Relaxed structures: P21/c HfO2(10-1) on I4/mcm BaTe2(112)

2 cells of HfO2(10-1) on 1 of BaTe2(112), with [101] along [11-1]; the film is strained by +1.2% and −1.5% in the plane and +0.4% along its normal. The learned potential PET-MAD placed the film on the substrate, for up to three pairs of terminations. DFT then relaxed up to 6 Å on each side of the interface, with the rest of the substrate held and the rest of the film rigid, and the same atoms of each slab alone.

The interface (14 Ba, 40 Hf, 80 O and 28 Te atoms), relaxed in r2SCAN+rVV10:
162
Lattice="6.7786 0 0 0 10.1912 0 0 0 57.6" pbc="T T F"
Te 5.68 7.645 7.25
Te 4.517 1.152 8.173
Te 4.516 3.946 8.173
Ba 1.087 5.148 8.318
Ba 1.089 10.141 8.32
Te 3.592 7.648 9.075
Te 1.753 2.55 10.626
Ba 4.125 0.016 11.566
Ba 4.123 5.083 11.565
Te 0.747 6.253 11.59
Te 0.749 9.028 11.591
Te 6.461 2.548 12.498
Te 4.729 7.643 14.017
Ba 0.291 0 14.938
Te 3.68 1.152 14.938
Te 3.68 3.944 14.938
Ba 0.291 5.096 14.938
Te 2.631 7.643 15.858
Te 0.899 2.548 17.377
Ba 3.239 0 18.298
Ba 3.239 5.096 18.298
Te 6.628 6.247 18.298
Te 6.628 9.04 18.298
Te 5.579 2.548 19.219
Te 3.847 7.643 20.738
Ba 6.187 0 21.659
Te 2.798 1.152 21.659
Te 2.798 3.944 21.659
Ba 6.187 5.096 21.659
Te 1.748 7.643 22.579
Te 0.017 2.548 24.098
Ba 2.482 0.076 24.956
Ba 2.381 5.053 24.984
Te 5.918 9.161 24.991
Te 5.798 6.347 25.07
Te 4.776 2.71 26.046
Te 3.225 7.596 27.052
Te 1.517 1.297 28.315
Te 2.065 4.069 28.437
Ba 5.002 0.087 28.503
Ba 5.473 5.251 28.641
Te 1.087 8.05 28.748
O 4.026 6.509 30.443
O 4.05 1.329 30.479
Hf 2.017 1.72 31.216
Hf 2.051 6.839 31.249
O 6.736 5.711 31.31
O 6.77 0.6 31.383
O 0.412 3.045 31.635
O 0.44 8.11 31.773
Hf 5.339 1.979 31.861
Hf 5.33 7.095 31.87
O 3.356 2.918 32.224
O 3.337 8.013 32.269
O 2.228 0.317 32.601
O 2.212 5.379 32.587
Hf 0.266 4.608 33.065
Hf 0.264 9.71 33.117
O 5 0.616 33.345
O 4.994 5.709 33.317
O 5.479 3.239 33.63
O 5.455 8.34 33.646
Hf 3.495 4.225 33.749
Hf 3.498 9.344 33.782
O 1.58 3.535 34.281
O 1.592 8.661 34.328
O 0.404 1.003 34.588
O 0.401 6.096 34.56
Hf 5.273 1.694 35.216
Hf 5.273 6.783 35.211
O 3.254 0.659 35.349
O 3.252 5.747 35.336
O 3.731 3.13 35.587
O 3.737 8.22 35.602
Hf 1.723 2.091 35.712
Hf 1.723 7.179 35.711
O 6.574 2.759 36.346
O 6.574 7.855 36.346
O 5.427 0.216 36.583
O 5.427 5.312 36.583
Hf 3.488 4.643 37.182
Hf 3.488 9.738 37.182
O 1.482 0.585 37.33
O 1.482 5.681 37.33
O 1.979 3.199 37.574
O 1.979 8.295 37.574
Hf 6.751 4.235 37.722
Hf 6.751 9.33 37.722
O 4.812 3.568 38.323
O 4.812 8.664 38.323
O 3.663 1.024 38.56
O 3.663 6.119 38.56
Hf 1.727 1.685 39.164
Hf 1.727 6.781 39.164
O 6.502 0.65 39.315
O 6.502 5.746 39.315
O 0.213 3.131 39.554
O 0.213 8.227 39.554
Hf 4.986 2.097 39.703
Hf 4.986 7.193 39.703
O 3.05 2.759 40.309
O 3.05 7.855 40.309
O 1.902 0.216 40.546
O 1.902 5.312 40.546
Hf 6.742 4.643 41.146
Hf 6.742 9.738 41.146
O 4.735 0.585 41.293
O 4.735 5.681 41.293
O 5.232 3.199 41.537
O 5.232 8.295 41.537
Hf 3.226 4.235 41.686
Hf 3.226 9.33 41.686
O 1.287 3.568 42.287
O 1.287 8.664 42.287
O 0.139 1.024 42.524
O 0.139 6.119 42.524
Hf 4.981 1.685 43.128
Hf 4.981 6.781 43.128
O 2.978 0.65 43.279
O 2.978 5.746 43.279
O 3.466 3.131 43.517
O 3.466 8.227 43.517
Hf 1.461 2.097 43.667
Hf 1.461 7.193 43.667
O 6.303 2.759 44.273
O 6.303 7.855 44.273
O 5.156 0.216 44.51
O 5.156 5.312 44.51
Hf 3.24 4.63 45.144
Hf 3.24 9.726 45.144
O 1.215 0.586 45.26
O 1.215 5.681 45.26
O 1.688 3.208 45.498
O 1.688 8.304 45.498
Hf 6.446 4.231 45.661
Hf 6.446 9.327 45.661
O 4.571 3.51 46.246
O 4.571 8.605 46.246
O 3.369 0.951 46.601
O 3.369 6.046 46.601
Hf 1.434 1.695 47.05
Hf 1.434 6.79 47.05
O 6.255 0.659 47.253
O 6.255 5.754 47.253
O 6.736 3.168 47.582
O 6.736 8.263 47.582
Hf 4.712 2.053 47.79
Hf 4.712 7.149 47.79
O 2.747 2.914 48.119
O 2.747 8.01 48.119
O 1.605 0.471 48.62
O 1.605 5.567 48.62
Hf 6.443 4.536 49.101
Hf 6.443 9.632 49.101
O 4.569 0.576 49.285
O 4.569 5.672 49.285
O 4.902 3.24 49.478
Hf 2.922 4.299 49.458
O 4.902 8.336 49.478
Hf 2.922 9.394 49.458
O 1.145 3.918 50.355
O 1.145 9.013 50.355

The strained slab of P21/c HfO2(10-1) alone (40 Hf and 80 O atoms), relaxed in r2SCAN+rVV10:
120
Lattice="6.7786 0 0 0 10.1912 0 0 0 33.6" pbc="T T F"
O 3.822 1.403 6.871
O 3.822 6.498 6.871
O 0.069 0.726 7.757
Hf 2.04 1.772 7.76
O 0.069 5.822 7.757
Hf 2.04 6.868 7.76
O 0.405 3.156 7.946
O 0.405 8.252 7.946
Hf 5.296 2.013 8.126
Hf 5.296 7.109 8.126
O 3.351 3.018 8.636
O 3.351 8.114 8.636
O 2.228 0.394 9.107
O 2.228 5.489 9.107
Hf 0.256 4.63 9.44
Hf 0.256 9.725 9.44
O 5.009 0.644 9.645
O 5.009 5.74 9.645
O 5.491 3.236 9.972
O 5.49 8.332 9.972
Hf 3.533 4.271 10.177
Hf 3.533 9.366 10.177
O 1.593 3.532 10.636
O 1.593 8.628 10.636
O 0.398 0.993 10.975
O 0.397 6.089 10.975
Hf 5.297 1.712 11.567
Hf 5.297 6.807 11.567
O 3.274 0.689 11.723
O 3.274 5.784 11.723
O 3.753 3.159 11.966
O 3.753 8.254 11.966
Hf 1.725 2.109 12.081
Hf 1.725 7.204 12.081
O 6.584 2.786 12.717
O 6.584 7.882 12.717
O 5.437 0.243 12.954
O 5.437 5.339 12.954
Hf 3.498 4.67 13.554
Hf 3.498 9.765 13.554
O 1.491 0.612 13.701
O 1.491 5.708 13.701
O 1.988 3.226 13.945
O 1.988 8.322 13.945
Hf 6.761 4.262 14.094
Hf 6.761 9.357 14.094
O 4.821 3.595 14.694
O 4.821 8.69 14.694
O 3.673 1.051 14.931
O 3.673 6.146 14.931
Hf 1.737 1.712 15.536
Hf 1.737 6.808 15.536
O 6.512 0.677 15.686
O 6.512 5.773 15.686
O 0.222 3.158 15.925
O 0.222 8.254 15.925
Hf 4.995 2.124 16.074
Hf 4.995 7.219 16.074
O 3.059 2.786 16.68
O 3.059 7.882 16.68
O 1.912 0.243 16.918
O 1.912 5.339 16.918
Hf 6.752 4.67 17.517
Hf 6.752 9.765 17.517
O 4.745 0.612 17.665
O 4.745 5.708 17.665
O 5.242 3.226 17.909
O 5.242 8.322 17.909
Hf 3.236 4.262 18.057
Hf 3.236 9.357 18.057
O 1.296 3.595 18.658
O 1.296 8.69 18.658
O 0.148 1.051 18.895
O 0.148 6.146 18.895
Hf 4.99 1.712 19.499
Hf 4.99 6.808 19.499
O 2.987 0.677 19.65
O 2.987 5.773 19.65
O 3.476 3.158 19.889
O 3.476 8.254 19.889
Hf 1.471 2.124 20.038
Hf 1.471 7.219 20.038
O 6.313 2.786 20.644
O 6.313 7.882 20.644
O 5.165 0.243 20.881
O 5.165 5.339 20.881
Hf 3.249 4.657 21.515
Hf 3.249 9.752 21.515
O 1.225 0.612 21.631
O 1.225 5.708 21.631
O 1.697 3.235 21.869
O 1.697 8.331 21.869
Hf 6.456 4.258 22.032
Hf 6.456 9.354 22.032
O 4.58 3.537 22.618
O 4.58 8.632 22.618
O 3.379 0.977 22.972
O 3.379 6.073 22.972
Hf 1.443 1.722 23.421
Hf 1.443 6.817 23.421
O 6.265 0.686 23.624
O 6.265 5.781 23.624
O 6.746 3.195 23.953
O 6.746 8.29 23.953
Hf 4.721 2.08 24.161
Hf 4.721 7.176 24.161
O 2.756 2.941 24.491
O 2.756 8.037 24.491
O 1.614 0.498 24.991
O 1.614 5.594 24.991
Hf 6.452 4.563 25.472
Hf 6.452 9.658 25.472
O 4.579 0.603 25.656
O 4.579 5.699 25.656
O 4.911 3.267 25.849
Hf 2.932 4.326 25.829
O 4.911 8.363 25.849
Hf 2.932 9.421 25.829
O 1.154 3.945 26.726
O 1.154 9.04 26.726
